Relaxed crystal structures

In3AlSb4 (I-42m), relaxed in r2SCAN+rVV10:
{"group": "I-42m", "cell": {"a": 6.427, "c": 12.837}, "sites": [["Al", "2a", 0, 0, 0], ["In", "2b", 0, 0, 0.5], ["In", "4d", 0, 0.5, 0.25], ["Sb", "8i", 0.2395, 0.2395, 0.1208]]}
